Relaxed crystal structures

Ti3RuC (P4/mmm), relaxed in r2SCAN:
{"group": "P4/mmm", "cell": {"a": 3.084, "c": 7.096}, "sites": [["C", "1a", 0, 0, 0], ["Ti", "1c", 0.5, 0.5, 0], ["Ti", "2g", 0, 0, 0.2921], ["Ru", "1d", 0.5, 0.5, 0.5]]}

Ti3SiC (Cmcm), relaxed in r2SCAN:
{"group": "Cmcm", "cell": {"a": 3.152, "b": 10.424, "c": 8.226}, "sites": [["Ti", "8f", 0, 0.3695, 0.0458], ["Ti", "4c", 0, 0.0486, 0.25], ["Si", "4c", 0, 0.7493, 0.25], ["C", "4a", 0, 0, 0]]}

Ti3SiC (Pnma), no spin, relaxed in r2SCAN:
{"group": "Pnma", "cell": {"a": 7.21, "b": 3.155, "c": 11.81}, "sites": [["Ti", "4c", 0.0236, 0.25, 0.1039], ["Ti", "4c", 0.1672, 0.25, 0.5017], ["Ti", "4c", 0.2954, 0.25, 0.7913], ["Si", "4c", 0.4186, 0.25, 0.1725], ["C", "4c", 0.1576, 0.25, 0.9457]]}

Ti3BC (Cmcm), relaxed in r2SCAN:
{"group": "Cmcm", "cell": {"a": 3.15, "b": 25.132, "c": 3.041}, "sites": [["Ti", "4c", 0, 0.5482, 0.25], ["Ti", "4c", 0, 0.8715, 0.25], ["Ti", "4c", 0, 0.7145, 0.25], ["B", "4c", 0, 0.9804, 0.25], ["C", "4c", 0, 0.6321, 0.25]]}

Ti3BC (P21/m), no spin, relaxed in r2SCAN:
{"group": "P2_1/m", "cell": {"a": 6.343, "b": 3.074, "c": 12.722, "beta": 98.62}, "sites": [["Ti", "2e", 0.2795, 0.25, 0.1], ["Ti", "2e", 0.7788, 0.25, 0.0929], ["Ti", "2e", 0.0553, 0.75, 0.2507], ["Ti", "2e", 0.5941, 0.75, 0.251], ["Ti", "2e", 0.3777, 0.25, 0.415], ["Ti", "2e", 0.8381, 0.25, 0.4202], ["B", "2e", 0.0106, 0.75, 0.0391], ["B", "2e", 0.5127, 0.75, 0.0389], ["C", "2e", 0.8295, 0.25, 0.2576], ["C", "2e", 0.6077, 0.75, 0.4188]]}

Ti3OsIr (I4mm), no spin, relaxed in r2SCAN:
{"group": "I4mm", "cell": {"a": 3.078, "c": 15.821}, "sites": [["Ti", "2a", 0, 0, 0], ["Ti", "2a", 0, 0, 0.193], ["Ti", "2a", 0, 0, 0.7998], ["Os", "2a", 0, 0, 0.5946], ["Ir", "2a", 0, 0, 0.3994]]}

Ti3OsIr (I4mm), relaxed in r2SCAN:
{"group": "I4mm", "cell": {"a": 3.078, "c": 15.821}, "sites": [["Ti", "2a", 0, 0, 0], ["Ti", "2a", 0, 0, 0.193], ["Ti", "2a", 0, 0, 0.7998], ["Os", "2a", 0, 0, 0.5947], ["Ir", "2a", 0, 0, 0.3994]]}

Ti3OsIr (I4mm), relaxed in PBEsol:
{"group": "I4mm", "cell": {"a": 3.061, "c": 15.664}, "sites": [["Ti", "2a", 0, 0, 0], ["Ti", "2a", 0, 0, 0.1937], ["Ti", "2a", 0, 0, 0.7999], ["Os", "2a", 0, 0, 0.5957], ["Ir", "2a", 0, 0, 0.399]]}

Ti3CoOs (I4mm), relaxed in PBEsol:
{"group": "I4mm", "cell": {"a": 3.026, "c": 15.295}, "sites": [["Ti", "2a", 0, 0, 0], ["Ti", "2a", 0, 0, 0.1997], ["Ti", "2a", 0, 0, 0.8126], ["Os", "2a", 0, 0, 0.5997], ["Co", "2a", 0, 0, 0.4067]]}

Ti3RePt (I4mm), relaxed in PBEsol:
{"group": "I4mm", "cell": {"a": 3.129, "c": 15.48}, "sites": [["Ti", "2a", 0, 0, 0], ["Ti", "2a", 0, 0, 0.1893], ["Ti", "2a", 0, 0, 0.7974], ["Re", "2a", 0, 0, 0.5933], ["Pt", "2a", 0, 0, 0.395]]}

Ti3OsIr (Cmcm), relaxed in r2SCAN:
{"group": "Cmcm", "cell": {"a": 4.346, "b": 15.853, "c": 4.346}, "sites": [["Ti", "4c", 0, 0.75, 0.25], ["Ti", "4c", 0, 0.9466, 0.25], ["Ti", "4c", 0, 0.5533, 0.25], ["Os", "4c", 0, 0.3473, 0.25], ["Ir", "4c", 0, 0.1521, 0.25]]}

Ti3OsIr (P4mm), no spin, relaxed in r2SCAN:
{"group": "P4mm", "cell": {"a": 3.075, "c": 15.856}, "sites": [["Ir", "1b", 0.5, 0.5, 0], ["Ti", "1a", 0, 0, 0.099], ["Ti", "1b", 0.5, 0.5, 0.2058], ["Ir", "1a", 0, 0, 0.3057], ["Ti", "1b", 0.5, 0.5, 0.4061], ["Os", "1a", 0, 0, 0.5002], ["Ti", "1b", 0.5, 0.5, 0.6006], ["Os", "1a", 0, 0, 0.6961], ["Ti", "1b", 0.5, 0.5, 0.7928], ["Ti", "1a", 0, 0, 0.9007]]}

Ti3RuIr (I4mm), relaxed in r2SCAN:
{"group": "I4mm", "cell": {"a": 3.069, "c": 15.85}, "sites": [["Ti", "2a", 0, 0, 0], ["Ti", "2a", 0, 0, 0.1918], ["Ti", "2a", 0, 0, 0.7992], ["Ru", "2a", 0, 0, 0.5933], ["Ir", "2a", 0, 0, 0.3994]]}

Ti3OsIr (P4/mmm), no spin, relaxed in r2SCAN:
{"group": "P4/mmm", "cell": {"a": 3.082, "c": 15.813}, "sites": [["Ir", "1c", 0.5, 0.5, 0], ["Ti", "2g", 0, 0, 0.0991], ["Ti", "2h", 0.5, 0.5, 0.2069], ["Os", "2g", 0, 0, 0.3053], ["Ti", "2h", 0.5, 0.5, 0.3992], ["Ir", "1b", 0, 0, 0.5]]}

Ti3OsIr (P4mm), relaxed in r2SCAN:
{"group": "P4mm", "cell": {"a": 3.075, "c": 15.856}, "sites": [["Ir", "1b", 0.5, 0.5, 0], ["Ti", "1a", 0, 0, 0.099], ["Ti", "1b", 0.5, 0.5, 0.2058], ["Ir", "1a", 0, 0, 0.3057], ["Ti", "1b", 0.5, 0.5, 0.406], ["Os", "1a", 0, 0, 0.5002], ["Ti", "1b", 0.5, 0.5, 0.6006], ["Os", "1a", 0, 0, 0.6961], ["Ti", "1b", 0.5, 0.5, 0.7928], ["Ti", "1a", 0, 0, 0.9007]]}

Ti3OsIr (I4mm), relaxed in r2SCAN:
{"group": "I4mm", "cell": {"a": 3.075, "c": 47.596}, "sites": [["Ir", "2a", 0, 0, 0], ["Ti", "2a", 0, 0, 0.5331], ["Ti", "2a", 0, 0, 0.069], ["Ir", "2a", 0, 0, 0.6022], ["Ti", "2a", 0, 0, 0.1352], ["Ti", "2a", 0, 0, 0.6706], ["Ir", "2a", 0, 0, 0.204], ["Ti", "2a", 0, 0, 0.7373], ["Os", "2a", 0, 0, 0.2688], ["Ti", "2a", 0, 0, 0.8022], ["Os", "2a", 0, 0, 0.3338], ["Ti", "2a", 0, 0, 0.8668], ["Os", "2a", 0, 0, 0.399], ["Ti", "2a", 0, 0, 0.931], ["Ti", "2a", 0, 0, 0.4671]]}

Ti3OsIr (C2/m), relaxed in r2SCAN:
{"group": "C2/m", "cell": {"a": 13.187, "b": 4.39, "c": 5.373, "beta": 105.97}, "sites": [["Ti", "2a", 0, 0, 0], ["Ti", "2c", 0, 0, 0.5], ["Ti", "4i", 0.201, 0, 0.3043], ["Ti", "4i", 0.4002, 0, 0.0997], ["Os", "4i", 0.3994, 0, 0.6013], ["Ir", "4i", 0.1998, 0, 0.8019]]}

Ti3OsIr (C2/m), relaxed in PBEsol:
{"group": "C2/m", "cell": {"a": 13.083, "b": 4.362, "c": 5.322, "beta": 106.07}, "sites": [["Ti", "2a", 0, 0, 0], ["Ti", "2c", 0, 0, 0.5], ["Ti", "4i", 0.2008, 0, 0.3032], ["Ti", "4i", 0.4005, 0, 0.0993], ["Os", "4i", 0.3996, 0, 0.6019], ["Ir", "4i", 0.1999, 0, 0.8016]]}

Ti3OsIr (P4mm), relaxed in PBEsol:
{"group": "P4mm", "cell": {"a": 3.057, "c": 15.707}, "sites": [["Ir", "1b", 0.5, 0.5, 0], ["Ti", "1a", 0, 0, 0.0992], ["Ti", "1b", 0.5, 0.5, 0.2051], ["Ir", "1a", 0, 0, 0.3044], ["Ti", "1b", 0.5, 0.5, 0.4056], ["Os", "1a", 0, 0, 0.5003], ["Ti", "1b", 0.5, 0.5, 0.6004], ["Os", "1a", 0, 0, 0.6972], ["Ti", "1b", 0.5, 0.5, 0.7937], ["Ti", "1a", 0, 0, 0.9005]]}

Ti3OsIr (P4/mmm), relaxed in r2SCAN:
{"group": "P4/mmm", "cell": {"a": 4.347, "c": 15.855}, "sites": [["Ir", "2f", 0, 0.5, 0], ["Ti", "2g", 0, 0, 0.0993], ["Ti", "2h", 0.5, 0.5, 0.0991], ["Ti", "4i", 0, 0.5, 0.2065], ["Os", "2g", 0, 0, 0.3048], ["Ir", "2h", 0.5, 0.5, 0.3047], ["Ti", "4i", 0, 0.5, 0.4027], ["Os", "1b", 0, 0, 0.5], ["Os", "1d", 0.5, 0.5, 0.5]]}
